Relaxed structures from a DFT study of the C54 TiSi2(001) / 3.4 Cl atoms per nm² / C54 TiSi2(001) junction

They can include metastable forms and reference structures, such as a clean host or a free molecule. Learned potentials proposed many of the starting structures, and made any amorphous part.

The stack (Cl2Si64Ti32), relaxed in r2SCAN under constraints:
98
Lattice="8.2279 0 0 -4.1139 7.1682 0 0 0 35" pbc="T T F"
Ti 2.057 1.195 6.5
Si 4.834 1.195 6.5
Si 7.508 1.195 6.5
Ti -2.057 3.584 6.5
Si 0.72 3.584 6.5
Si 3.394 3.584 6.5
Si -3.394 5.973 6.5
Si -0.72 5.973 6.5
Ti 2.057 5.973 6.5
Ti 0 0 8.63
Si 2.777 0 8.63
Si 5.451 0 8.63
Si -1.337 2.389 8.63
Si 1.337 2.389 8.63
Ti 4.114 2.389 8.63
Ti 0 4.779 8.63
Si 2.777 4.779 8.63
Si 5.451 4.779 8.63
Si 0.733 1.186 10.784
Si 3.392 1.199 10.779
Ti 6.175 1.193 10.759
Si -0.722 3.585 10.776
Ti 2.057 3.588 10.775
Si 4.823 3.594 10.768
Ti -2.056 5.97 10.769
Si 0.731 5.965 10.78
Si 3.386 5.982 10.784
Si 5.504 2.44 12.84
Si 6.902 0.007 12.915
Ti 0.003 2.387 12.91
Si 2.776 2.388 12.896
Si -1.341 4.768 12.907
Si 1.323 4.781 12.915
Ti 4.113 4.791 12.911
Si -2.806 7.149 12.913
Ti -0.009 7.152 12.897
Si 4.776 1.342 14.847
Ti 2.07 1.202 15.017
Si 3.377 3.617 15.047
Si -0.842 5.969 15.013
Si 7.54 1.16 15.083
Si 0.723 3.544 15.09
Ti 6.152 3.57 15.072
Ti 2.022 5.989 15.085
Si -3.466 6.062 15.154
Cl 1.204 7.154 17.129
Ti 4.148 2.301 17.187
Si 1.366 2.387 17.244
Si 2.74 4.499 17.219
Si 5.451 4.783 17.243
Ti 0.048 4.883 17.195
Si -1.754 7.06 17.182
Si -1.273 2.599 17.261
Si 2.753 2.364 19.387
Si 5.449 2.501 19.404
Si 1.408 4.56 19.423
Si -1.341 4.808 19.386
Ti 0.12 7.127 19.36
Cl 2.954 7.078 19.442
Ti 0.021 2.339 19.492
Ti 4.129 4.794 19.467
Si -2.503 7.058 19.498
Ti 2.16 5.975 21.536
Ti 2.118 1.18 21.607
Si 4.897 1.191 21.567
Si 3.454 3.533 21.573
Ti -1.968 3.557 21.568
Si 0.808 3.598 21.607
Si -3.233 5.934 21.645
Si -0.651 5.943 21.562
Si -0.597 1.315 21.8
Si 1.398 2.376 23.741
Ti 4.177 2.364 23.735
Si -2.715 4.741 23.741
Ti 0.078 4.776 23.749
Si 2.867 4.759 23.718
Si -1.24 7.137 23.728
Si 1.398 7.15 23.714
Si -1.302 2.42 23.791
Ti -4.036 7.136 23.765
Si 0.791 1.176 25.888
Si 3.465 1.176 25.888
Ti 6.241 1.176 25.888
Si -0.649 3.566 25.888
Ti 2.128 3.566 25.888
Si 4.904 3.566 25.888
Ti -1.986 5.955 25.888
Si 0.791 5.955 25.888
Si 3.465 5.955 25.888
Ti 0.071 2.371 28.019
Si 2.848 2.371 28.019
Si 5.522 2.371 28.019
Si -1.266 4.76 28.019
Si 1.408 4.76 28.019
Ti 4.185 4.76 28.019
Si -2.706 7.15 28.019
Ti 0.071 7.15 28.019
Si 2.848 7.15 28.019

The stack (Cl2Si64Ti32), relaxed in r2SCAN under constraints:
98
Lattice="8.2279 0 0 -4.1139 7.1682 0 0 0 35" pbc="T T F"
Ti 2.057 1.195 6.5
Si 4.834 1.195 6.5
Si 7.508 1.195 6.5
Ti -2.057 3.584 6.5
Si 0.72 3.584 6.5
Si 3.394 3.584 6.5
Si -3.394 5.973 6.5
Si -0.72 5.973 6.5
Ti 2.057 5.973 6.5
Ti 0 0 8.63
Si 2.777 0 8.63
Si 5.451 0 8.63
Si -1.337 2.389 8.63
Si 1.337 2.389 8.63
Ti 4.114 2.389 8.63
Ti 0 4.779 8.63
Si 2.777 4.779 8.63
Si 5.451 4.779 8.63
Si 0.723 1.195 10.776
Si 3.391 1.194 10.769
Ti 6.172 1.198 10.772
Si -0.73 3.588 10.782
Ti 2.051 3.593 10.774
Si 4.84 3.587 10.779
Ti -2.055 5.964 10.776
Si 0.729 5.973 10.772
Si 3.388 5.965 10.774
Ti 4.116 0.012 12.906
Ti 0.001 2.382 12.911
Si 2.782 2.374 12.875
Si 5.466 2.406 12.913
Si -1.349 4.759 12.936
Si 1.337 4.801 12.921
Ti 4.116 4.779 12.928
Si -2.782 7.167 12.892
Si 2.762 7.155 12.898
Si 7.438 1.119 14.993
Si 4.871 1.282 14.998
Si 0.877 3.538 14.968
Si -0.834 6.04 14.971
Ti 2.046 1.185 15.082
Si 3.419 3.454 15.052
Ti 2.039 6.003 15.121
Si -3.474 6.106 15.061
Ti -2.048 3.574 15.167
Si 0.092 4.827 16.725
Si 4.013 4.76 16.915
Cl 3.553 0.994 17.444
Ti 6.161 1.172 17.389
Cl 0.556 1.258 17.403
Ti -2.064 6.125 17.362
Si -2.01 3.619 17.775
Si 2.056 5.831 17.779
Ti 4.071 0.003 19.628
Si -1.212 4.819 19.639
Ti 4.062 4.798 19.561
Si 6.873 0.037 19.704
Ti -0.057 2.4 19.657
Si 5.333 2.383 19.677
Si 1.277 4.703 19.69
Si 2.71 2.602 19.811
Si -2.85 7.019 19.791
Ti 2.016 1.202 21.797
Si 4.788 1.194 21.822
Si 7.464 1.208 21.826
Si 0.682 3.575 21.841
Ti 6.154 3.585 21.789
Si 4.766 5.917 21.827
Si -0.77 5.997 21.825
Ti 2.004 5.99 21.817
Si 3.394 3.631 21.852
Si 2.741 0.011 23.941
Si -1.366 2.392 23.943
Si 1.302 2.388 23.945
Ti 4.072 7.166 23.949
Si 5.398 0.008 23.95
Ti 4.079 2.394 23.963
Ti -0.041 4.788 23.96
Si 2.737 4.79 23.953
Si 5.415 4.769 23.951
Si 0.683 1.198 26.094
Si 3.357 1.198 26.094
Ti 6.134 1.198 26.094
Si -0.757 3.587 26.094
Ti 2.02 3.587 26.094
Si 4.797 3.587 26.094
Ti -2.094 5.977 26.094
Si 0.683 5.977 26.094
Si 3.357 5.977 26.094
Si 1.3 0.003 28.224
Ti 4.077 0.003 28.224
Si 6.854 0.003 28.224
Ti -0.037 2.393 28.224
Si 2.74 2.393 28.224
Si 5.414 2.393 28.224
Si -1.374 4.782 28.224
Si 1.3 4.782 28.224
Ti 4.077 4.782 28.224

The stack (Cl2Si64Ti32), relaxed in r2SCAN under constraints:
98
Lattice="8.2279 0 0 -4.1139 7.1682 0 0 0 35" pbc="T T F"
Ti 2.057 1.195 6.5
Si 4.834 1.195 6.5
Si 7.508 1.195 6.5
Ti -2.057 3.584 6.5
Si 0.72 3.584 6.5
Si 3.394 3.584 6.5
Si -3.394 5.973 6.5
Si -0.72 5.973 6.5
Ti 2.057 5.973 6.5
Ti 0 0 8.63
Si 2.777 0 8.63
Si 5.451 0 8.63
Si -1.337 2.389 8.63
Si 1.337 2.389 8.63
Ti 4.114 2.389 8.63
Ti 0 4.779 8.63
Si 2.777 4.779 8.63
Si 5.451 4.779 8.63
Si 0.72 1.198 10.778
Si 3.388 1.194 10.779
Ti 6.17 1.192 10.76
Si -0.719 3.575 10.782
Ti 2.063 3.588 10.774
Si 4.852 3.578 10.772
Ti -2.051 5.967 10.762
Si 0.72 5.986 10.771
Si 3.398 5.964 10.769
Si 1.34 0.009 12.88
Ti 4.097 0 12.932
Ti 0.006 2.383 12.924
Si 2.788 2.378 12.894
Si 5.463 2.392 12.899
Si -1.321 4.757 12.896
Si 1.37 4.837 12.894
Ti 4.133 4.763 12.903
Si 2.742 7.122 12.869
Si 7.542 0.981 14.907
Si 0.761 3.732 14.929
Si 4.919 1.201 15.041
Si 3.38 3.547 15.016
Si -3.367 6.05 15.029
Ti 2.081 1.183 15.061
Ti -2.046 3.58 15.091
Si -0.877 5.933 15.081
Ti 2.076 5.953 15.159
Si 4.086 4.918 16.938
Si -0.073 7.13 16.942
Cl 1.471 2.321 17.313
Ti 4.093 2.408 17.327
Cl 6.701 2.587 17.272
Ti -0.022 4.623 17.354
Si 2.128 5.988 17.801
Si -2.177 5.919 17.989
Ti 4.078 0.005 19.547
Ti -0.016 2.393 19.631
Ti 4.104 4.744 19.592
Si 1.153 0.04 19.744
Si 6.84 0.125 19.66
Si 5.386 2.297 19.715
Si 2.82 2.46 19.721
Si 1.39 4.641 19.652
Si -1.25 4.706 19.742
Ti 2.029 1.196 21.801
Si 4.793 1.172 21.798
Si 7.477 1.204 21.837
Si 0.699 3.579 21.82
Si 3.383 3.591 21.814
Ti 6.142 3.566 21.805
Si 4.808 5.945 21.79
Si -0.734 5.987 21.776
Ti 2.03 5.968 21.783
Si -1.358 2.384 23.941
Si 1.31 2.383 23.934
Ti 4.089 2.38 23.937
Ti -0.026 4.782 23.933
Si 2.759 4.781 23.935
Si 5.418 4.773 23.938
Si -1.351 7.158 23.928
Si 1.307 7.159 23.931
Ti 4.096 7.153 23.936
Si 0.698 1.187 26.078
Si 3.372 1.187 26.078
Ti 6.149 1.187 26.078
Si -0.742 3.576 26.078
Ti 2.035 3.576 26.078
Si 4.812 3.576 26.078
Ti -2.079 5.966 26.078
Si 0.698 5.966 26.078
Si 3.372 5.966 26.078
Ti -0.022 2.382 28.209
Si 2.755 2.382 28.209
Si 5.429 2.382 28.209
Si -1.359 4.771 28.209
Si 1.315 4.771 28.209
Ti 4.092 4.771 28.209
Si -2.799 7.161 28.209
Ti -0.022 7.161 28.209
Si 2.755 7.16 28.209

The stack (Cl2Si64Ti32), relaxed in r2SCAN under constraints:
98
Lattice="8.2279 0 0 -4.1139 7.1682 0 0 0 35" pbc="T T F"
Ti 2.057 1.195 6.5
Si 4.834 1.195 6.5
Si 7.508 1.195 6.5
Ti -2.057 3.584 6.5
Si 0.72 3.584 6.5
Si 3.394 3.584 6.5
Si -3.394 5.973 6.5
Si -0.72 5.973 6.5
Ti 2.057 5.973 6.5
Ti 0 0 8.63
Si 2.777 0 8.63
Si 5.451 0 8.63
Si -1.337 2.389 8.63
Si 1.337 2.389 8.63
Ti 4.114 2.389 8.63
Ti 0 4.779 8.63
Si 2.777 4.779 8.63
Si 5.451 4.779 8.63
Si 0.72 1.204 10.774
Si 3.385 1.193 10.779
Ti 6.167 1.198 10.756
Si -0.726 3.577 10.775
Ti 2.058 3.584 10.782
Si 4.841 3.59 10.775
Ti -2.051 5.969 10.756
Si 0.731 5.974 10.779
Si 3.395 5.963 10.774
Si 1.364 0.025 12.866
Ti 4.114 0 12.928
Ti -0.009 2.384 12.922
Si 2.766 2.377 12.929
Si 5.46 2.407 12.886
Si -1.345 4.76 12.886
Si 1.349 4.79 12.929
Ti 4.123 4.783 12.922
Si 2.751 7.142 12.865
Si 7.505 1.017 14.942
Si -3.389 6.151 14.942
Si 4.928 1.225 15.033
Si 3.424 3.54 15.012
Si 0.692 3.627 15.013
Si -0.812 5.942 15.033
Ti 2.09 1.188 15.097
Ti -2.056 3.584 15.094
Ti 2.026 5.978 15.097
Si 0.002 7.167 16.915
Si 2.06 3.585 16.957
Cl -1.204 2.36 17.344
Ti 4.29 2.479 17.333
Ti -0.173 4.687 17.333
Cl 5.324 4.805 17.343
Si 1.986 1.118 17.713
Si 2.131 6.05 17.712
Ti 0.002 7.166 19.474
Ti 0.01 2.399 19.595
Si 2.716 2.509 19.572
Si 1.402 4.656 19.572
Ti 4.108 4.765 19.595
Si 6.926 0.052 19.677
Si 5.384 2.276 19.739
Si -1.267 4.889 19.739
Si -2.807 7.112 19.677
Si 4.816 1.146 21.779
Ti 2.051 1.202 21.776
Si 7.507 1.211 21.81
Ti -2.054 3.582 21.753
Si 0.716 3.589 21.78
Si 3.403 3.575 21.78
Si -3.388 5.954 21.81
Si -0.696 6.018 21.779
Ti 2.068 5.962 21.776
Si 2.777 0.005 23.918
Si -1.334 2.392 23.911
Si 1.326 2.392 23.916
Ti 4.11 2.379 23.919
Ti 0.008 4.786 23.919
Si 2.792 4.772 23.915
Si 5.452 4.772 23.911
Ti -4.112 7.166 23.931
Si 1.341 7.16 23.918
Si 0.723 1.193 26.063
Si 3.397 1.193 26.063
Ti 6.174 1.193 26.063
Si -0.717 3.582 26.063
Ti 2.06 3.582 26.063
Si 4.837 3.582 26.063
Ti -2.054 5.972 26.063
Si 0.723 5.972 26.063
Si 3.397 5.972 26.063
Ti 0.003 2.387 28.193
Si 2.78 2.387 28.193
Si 5.454 2.387 28.193
Si -1.334 4.777 28.193
Si 1.34 4.777 28.193
Ti 4.117 4.777 28.193
Si -2.774 7.166 28.193
Ti 0.003 7.166 28.193
Si 2.78 7.166 28.193

The stack (Cl2Si64Ti32), relaxed in r2SCAN under constraints:
98
Lattice="8.2279 0 0 -4.1139 7.1682 0 0 0 35" pbc="T T F"
Ti 2.057 1.195 6.5
Si 4.834 1.195 6.5
Si 7.508 1.195 6.5
Ti -2.057 3.584 6.5
Si 0.72 3.584 6.5
Si 3.394 3.584 6.5
Si -3.394 5.973 6.5
Si -0.72 5.973 6.5
Ti 2.057 5.973 6.5
Ti 0 0 8.63
Si 2.777 0 8.63
Si 5.451 0 8.63
Si -1.337 2.389 8.63
Si 1.337 2.389 8.63
Ti 4.114 2.389 8.63
Ti 0 4.779 8.63
Si 2.777 4.779 8.63
Si 5.451 4.779 8.63
Si 0.729 1.193 10.772
Si 3.395 1.193 10.784
Ti 6.171 1.199 10.762
Si -0.721 3.571 10.767
Ti 2.059 3.583 10.774
Si 4.838 3.595 10.767
Ti -2.054 5.967 10.762
Si 0.723 5.973 10.784
Si 3.389 5.973 10.772
Si 1.338 0.015 12.874
Ti 0.02 2.389 12.912
Si 2.801 2.38 12.907
Si 5.496 2.446 12.888
Si -1.377 4.721 12.888
Si 1.319 4.787 12.908
Ti 4.1 4.778 12.911
Ti 0.003 7.167 12.924
Si 2.782 7.152 12.874
Si 4.884 1.332 14.913
Si -0.761 5.834 14.914
Si 7.545 1.105 15.007
Si -3.423 6.06 15.006
Ti 2.066 1.208 15.075
Si 0.816 3.602 15.105
Si 3.307 3.563 15.105
Ti 2.057 5.957 15.076
Ti -2.053 3.583 15.188
Si -0.014 2.293 16.963
Si 4.138 4.872 16.963
Cl 2.643 0.126 17.3
Ti 4.129 2.196 17.288
Ti -0.004 4.967 17.288
Cl 1.479 7.038 17.301
Si -2.052 3.582 17.752
Si 2.066 3.586 17.807
Si 5.517 2.257 19.633
Ti 0.001 2.407 19.578
Ti 4.125 4.752 19.578
Si -1.39 4.903 19.633
Ti 0.006 7.164 19.565
Si 6.995 0.123 19.731
Si 2.841 2.372 19.678
Si 1.283 4.788 19.68
Si -2.866 7.034 19.732
Ti -2.049 3.578 21.74
Ti 2.06 1.179 21.759
Si 4.833 1.174 21.779
Si 7.53 1.214 21.815
Si 0.716 3.567 21.752
Si 3.413 3.589 21.752
Si -3.4 5.942 21.815
Si -0.703 5.982 21.779
Ti 2.069 5.977 21.759
Si -1.326 2.397 23.906
Si 1.332 2.385 23.899
Ti 4.113 2.387 23.899
Ti 0.016 4.768 23.899
Si 2.797 4.771 23.898
Si 5.455 4.758 23.907
Ti -4.106 7.162 23.926
Si -1.325 7.161 23.9
Si 1.34 7.162 23.9
Si 0.729 1.187 26.046
Si 3.403 1.187 26.046
Ti 6.18 1.187 26.046
Si -0.711 3.577 26.046
Ti 2.066 3.577 26.046
Si 4.843 3.577 26.046
Ti -2.048 5.966 26.046
Si 0.729 5.966 26.046
Si 3.403 5.966 26.046
Ti 0.009 2.382 28.177
Si 2.786 2.382 28.177
Si 5.46 2.382 28.177
Si -1.328 4.771 28.177
Si 1.346 4.771 28.177
Ti 4.123 4.771 28.177
Si -2.768 7.161 28.177
Ti 0.009 7.161 28.177
Si 2.786 7.161 28.177

The stack (Cl2Si58Ti29), relaxed in r2SCAN under constraints:
89
Lattice="8.2279 0 0 -4.1139 7.1682 0 0 0 35" pbc="T T F"
Ti 2.057 1.195 6.5
Si 4.834 1.195 6.5
Si 7.508 1.195 6.5
Ti -2.057 3.584 6.5
Si 0.72 3.584 6.5
Si 3.394 3.584 6.5
Si -3.394 5.973 6.5
Si -0.72 5.973 6.5
Ti 2.057 5.973 6.5
Ti 0 0 8.63
Si 2.777 0 8.63
Si 5.451 0 8.63
Si -1.337 2.389 8.63
Si 1.337 2.389 8.63
Ti 4.114 2.389 8.63
Ti 0 4.779 8.63
Si 2.777 4.779 8.63
Si 5.451 4.779 8.63
Si 4.804 3.632 10.725
Si 0.734 1.191 10.786
Si 3.373 1.203 10.798
Ti 6.181 1.179 10.764
Si -0.708 3.564 10.763
Ti 2.043 3.592 10.798
Ti -2.053 5.985 10.767
Si 0.745 5.967 10.808
Si 3.366 5.969 10.779
Si 5.449 2.507 12.738
Si -1.313 4.739 12.836
Ti -0.043 2.365 12.943
Si 2.769 2.449 12.948
Ti 4.14 4.772 12.915
Si -2.78 7.144 12.932
Si 2.798 7.076 12.923
Ti 4.116 0.016 12.965
Si 1.419 4.866 13.085
Si -1.042 5.857 14.884
Ti 6.105 3.514 15.049
Si -0.547 1.127 15.114
Ti 2.123 1.17 15.106
Si 0.624 3.548 15.087
Si 3.166 3.885 15.089
Si 4.722 6.076 15.094
Cl 4.758 1.275 15.154
Ti 6.143 1.229 17.296
Si 0.615 1.31 17.267
Si -0.751 3.444 17.261
Ti 1.98 3.707 17.311
Si 4.76 3.702 17.256
Si 3.589 5.937 17.275
Ti -1.979 6.021 17.269
Cl 0.72 5.991 17.257
Si 3.108 1.338 17.469
Ti -0.009 0.062 19.432
Si 1.336 2.428 19.448
Ti 4.135 2.454 19.432
Si 5.429 4.823 19.411
Ti 0.021 4.852 19.36
Si 2.767 0.046 19.508
Si -1.326 2.483 19.455
Si 2.854 4.841 19.475
Si 5.515 0.206 19.624
Ti 2.052 1.258 21.603
Si 4.809 1.301 21.641
Si 7.503 1.26 21.583
Si 3.376 3.641 21.589
Ti -2.053 3.665 21.602
Si 0.739 3.667 21.577
Si -3.364 6.036 21.581
Si -0.717 6.017 21.588
Ti 2.069 6.034 21.611
Si 1.337 0.071 23.741
Ti 4.114 0.071 23.741
Si 6.891 0.071 23.741
Ti 0 2.461 23.741
Si 2.777 2.461 23.741
Si 5.451 2.461 23.741
Si -1.337 4.85 23.741
Si 1.337 4.85 23.741
Ti 4.114 4.85 23.741
Si 0.72 1.266 25.871
Si 3.394 1.266 25.871
Ti 6.171 1.266 25.871
Si -0.72 3.655 25.871
Ti 2.057 3.655 25.871
Si 4.834 3.655 25.871
Ti -2.057 6.045 25.871
Si 0.72 6.045 25.871
Si 3.394 6.045 25.871

The stack (Cl2Si64Ti32), relaxed in r2SCAN under constraints:
98
Lattice="8.2279 0 0 -4.1139 7.1682 0 0 0 35" pbc="T T F"
Ti 2.057 1.195 6.5
Si 4.834 1.195 6.5
Si 7.508 1.195 6.5
Ti -2.057 3.584 6.5
Si 0.72 3.584 6.5
Si 3.394 3.584 6.5
Si -3.394 5.973 6.5
Si -0.72 5.973 6.5
Ti 2.057 5.973 6.5
Ti 0 0 8.63
Si 2.777 0 8.63
Si 5.451 0 8.63
Si -1.337 2.389 8.63
Si 1.337 2.389 8.63
Ti 4.114 2.389 8.63
Ti 0 4.779 8.63
Si 2.777 4.779 8.63
Si 5.451 4.779 8.63
Si 0.737 1.185 10.785
Si 3.394 1.199 10.783
Ti 6.172 1.194 10.76
Si -0.72 3.575 10.776
Ti 2.061 3.585 10.774
Si 4.831 3.597 10.762
Ti -2.052 5.966 10.77
Si 0.73 5.962 10.775
Si 3.392 5.976 10.775
Si 5.504 2.453 12.843
Ti 0.006 2.367 12.929
Si 2.778 2.385 12.91
Si -1.341 4.765 12.912
Si 1.329 4.781 12.905
Ti 4.117 4.792 12.906
Si -2.803 7.149 12.918
Ti 0.001 7.153 12.89
Si 2.804 7.156 12.897
Si 4.784 1.359 14.84
Ti 2.051 1.212 15.047
Si 0.728 3.579 15.045
Si 3.367 3.643 15.045
Si -0.881 5.951 14.973
Si 7.474 1.135 15.098
Ti 6.157 3.568 15.095
Ti 1.995 6.021 15.067
Si 4.755 6.036 15.177
Si 0.732 0.543 17.222
Ti 4.215 2.419 17.192
Si 1.634 2.683 17.212
Si 2.87 4.73 17.204
Ti 0.081 4.801 17.18
Cl 0.845 7.164 17.17
Si -1.263 2.516 17.26
Si -2.699 4.779 17.257
Si -1.326 4.923 19.334
Ti 0.099 2.319 19.421
Si 2.853 2.36 19.408
Si 5.511 2.544 19.403
Si 1.442 4.557 19.416
Si -2.418 7.144 19.439
Ti 4.162 4.825 19.47
Ti 0.224 7.136 19.495
Cl 2.857 7.085 19.495
Ti -1.95 3.61 21.549
Ti 2.147 1.223 21.617
Si 4.924 1.256 21.613
Si 0.824 3.624 21.592
Si 3.479 3.571 21.579
Si -3.216 6.004 21.617
Si -0.625 5.976 21.593
Ti 2.148 5.993 21.563
Si -0.558 1.371 21.792
Si 2.889 0.009 23.739
Si 5.533 0.028 23.733
Si 1.416 2.414 23.745
Ti 4.198 2.411 23.747
Si -2.705 4.787 23.733
Si 2.895 4.801 23.728
Ti 0.099 0.013 23.763
Si -1.283 2.465 23.789
Ti 0.102 4.809 23.752
Si 0.815 1.214 25.892
Si 3.489 1.214 25.892
Ti 6.266 1.214 25.892
Si -0.625 3.604 25.892
Ti 2.152 3.604 25.892
Si 4.929 3.604 25.892
Ti -1.962 5.993 25.892
Si 0.815 5.993 25.892
Si 3.489 5.993 25.892
Si 1.432 0.02 28.022
Ti 4.209 0.02 28.022
Si 6.986 0.02 28.022
Ti 0.095 2.409 28.022
Si 2.872 2.409 28.022
Si 5.546 2.409 28.022
Si -1.242 4.799 28.022
Si 1.432 4.799 28.022
Ti 4.209 4.799 28.022

The stack (Cl2Si64Ti32), relaxed in r2SCAN under constraints:
98
Lattice="8.2279 0 0 -4.1139 7.1682 0 0 0 35" pbc="T T F"
Ti 2.057 1.195 6.5
Si 4.834 1.195 6.5
Si 7.508 1.195 6.5
Ti -2.057 3.584 6.5
Si 0.72 3.584 6.5
Si 3.394 3.584 6.5
Si -3.394 5.973 6.5
Si -0.72 5.973 6.5
Ti 2.057 5.973 6.5
Ti 0 0 8.63
Si 2.777 0 8.63
Si 5.451 0 8.63
Si -1.337 2.389 8.63
Si 1.337 2.389 8.63
Ti 4.114 2.389 8.63
Ti 0 4.779 8.63
Si 2.777 4.779 8.63
Si 5.451 4.779 8.63
Ti -2.051 5.97 10.738
Si 0.715 1.205 10.75
Si 3.404 1.181 10.79
Ti 6.175 1.19 10.761
Si -0.732 3.595 10.77
Ti 2.059 3.586 10.789
Si 4.847 3.578 10.777
Si 0.733 5.975 10.811
Si 3.387 5.977 10.785
Si 1.359 0.04 12.804
Si 6.895 0.008 12.918
Ti 0.001 2.404 12.877
Si 2.791 2.366 12.907
Si 5.457 2.368 12.894
Si -1.328 4.802 12.878
Ti 4.099 4.756 12.911
Ti 4.127 0.006 12.988
Si 1.324 4.781 12.965
Si -3.351 6.121 14.82
Si -0.665 1.192 14.995
Ti 2.029 1.18 15.015
Ti 6.157 3.604 14.986
Si 0.681 3.518 15.11
Si 3.307 3.516 15.059
Si -0.828 5.969 15.114
Ti 2.081 5.953 15.122
Si 5.037 1.189 15.159
Si 2.702 0.014 17.293
Si 1.053 2.195 17.293
Ti 3.953 2.297 17.293
Cl 5.902 3.826 17.293
Si 2.393 4.23 17.293
Ti -0.053 4.77 17.293
Cl 3.654 6.198 17.292
Si 0.912 7.143 17.293
Si 5.039 1.189 19.426
Si 0.681 3.517 19.477
Si 3.307 3.516 19.527
Si -0.827 5.969 19.473
Ti 2.081 5.953 19.464
Si -0.664 1.191 19.591
Ti 2.03 1.179 19.571
Ti 6.158 3.604 19.6
Si -3.351 6.121 19.766
Ti 4.13 0.006 21.598
Si 1.326 4.781 21.621
Si 6.897 0.007 21.668
Ti 0.002 2.404 21.709
Si 2.793 2.366 21.679
Si 5.458 2.367 21.692
Si -1.326 4.801 21.709
Ti 4.101 4.755 21.675
Si 1.361 0.039 21.782
Si 0.716 1.204 23.836
Si 3.406 1.18 23.796
Ti 6.176 1.19 23.825
Si -0.731 3.595 23.816
Ti 2.06 3.586 23.797
Si 4.848 3.578 23.809
Ti -2.05 5.97 23.848
Si 0.734 5.975 23.775
Si 3.388 5.977 23.801
Ti 0.003 -0.001 25.955
Si 2.78 -0.001 25.955
Si 5.454 -0.001 25.955
Si -1.334 2.389 25.955
Si 1.34 2.389 25.955
Ti 4.117 2.389 25.955
Ti 0.003 4.778 25.955
Si 2.78 4.778 25.955
Si 5.454 4.778 25.955
Ti 2.06 1.194 28.086
Si 4.837 1.194 28.086
Si 7.511 1.194 28.086
Ti -2.054 3.583 28.086
Si 0.723 3.583 28.086
Si 3.397 3.583 28.086
Si -3.391 5.973 28.086
Si -0.717 5.973 28.086
Ti 2.06 5.973 28.086

The stack (Cl2Si64Ti32), relaxed in r2SCAN under constraints:
98
Lattice="8.2279 0 0 -4.1139 7.1682 0 0 0 35" pbc="T T F"
Ti 2.057 1.195 6.5
Si 4.834 1.195 6.5
Si 7.508 1.195 6.5
Ti -2.057 3.584 6.5
Si 0.72 3.584 6.5
Si 3.394 3.584 6.5
Si -3.394 5.973 6.5
Si -0.72 5.973 6.5
Ti 2.057 5.973 6.5
Ti 0 0 8.63
Si 2.777 0 8.63
Si 5.451 0 8.63
Si -1.337 2.389 8.63
Si 1.337 2.389 8.63
Ti 4.114 2.389 8.63
Ti 0 4.779 8.63
Si 2.777 4.779 8.63
Si 5.451 4.779 8.63
Si 0.73 1.187 10.775
Si 3.396 1.201 10.777
Ti 6.18 1.187 10.759
Si -0.717 3.579 10.772
Ti 2.05 3.593 10.766
Si 4.822 3.604 10.771
Ti -2.05 5.968 10.771
Si 0.738 5.966 10.786
Si 3.386 5.968 10.792
Si 5.485 2.436 12.835
Ti 0.009 2.378 12.914
Si 2.778 2.404 12.874
Si -1.33 4.757 12.895
Si 1.342 4.778 12.947
Si -2.799 7.162 12.894
Ti -0.014 7.167 12.904
Si 2.759 7.152 12.922
Ti 4.108 4.78 12.957
Si 4.783 1.395 14.85
Ti 2.055 1.217 14.996
Si -0.773 5.877 14.992
Si 7.465 1.197 15.079
Si 3.396 3.541 15.123
Si 0.711 3.553 15.063
Ti 6.161 3.582 15.07
Si -3.358 6.013 15.076
Ti 2.062 5.989 15.149
Si -0.85 2.535 17.111
Cl 5.032 0.039 17.194
Ti 0.253 4.858 17.209
Si -2.194 5.43 17.206
Ti 0.135 0.069 17.269
Si 4.967 3.363 17.306
Si 2.961 4.884 17.305
Cl 2.151 1.458 17.376
Ti 0.308 2.231 19.389
Si 1.675 4.544 19.4
Si -1.086 4.743 19.437
Si 5.727 2.218 19.465
Ti 4.387 4.641 19.467
Ti 0.282 7.046 19.548
Si -2.524 6.866 19.603
Si 3.057 7.071 19.568
Si 3.114 2.405 19.744
Si -0.434 1.069 21.629
Si 0.981 3.444 21.612
Ti -1.784 3.458 21.604
Si -0.453 5.814 21.647
Ti 2.29 5.833 21.618
Ti 2.322 1.048 21.655
Si 5.103 1.083 21.691
Si 3.689 3.509 21.743
Si -3.16 5.825 21.685
Si -1.06 2.258 23.776
Si 1.589 2.265 23.779
Ti 4.383 2.259 23.821
Si -2.51 4.636 23.796
Ti 0.267 4.637 23.791
Si 3.033 4.669 23.809
Ti -3.848 7.041 23.798
Si -1.057 7.031 23.79
Si 1.592 7.039 23.784
Si 0.986 1.064 25.941
Si 3.66 1.064 25.941
Ti 6.437 1.064 25.941
Si -0.454 3.453 25.941
Ti 2.323 3.453 25.941
Si 5.1 3.453 25.941
Ti -1.791 5.843 25.941
Si 0.986 5.843 25.941
Si 3.66 5.843 25.941
Ti 0.266 2.259 28.071
Si 3.043 2.259 28.071
Si 5.717 2.259 28.071
Si -1.071 4.648 28.071
Si 1.603 4.648 28.071
Ti 4.38 4.648 28.071
Si -2.511 7.037 28.071
Ti 0.266 7.037 28.071
Si 3.043 7.037 28.071
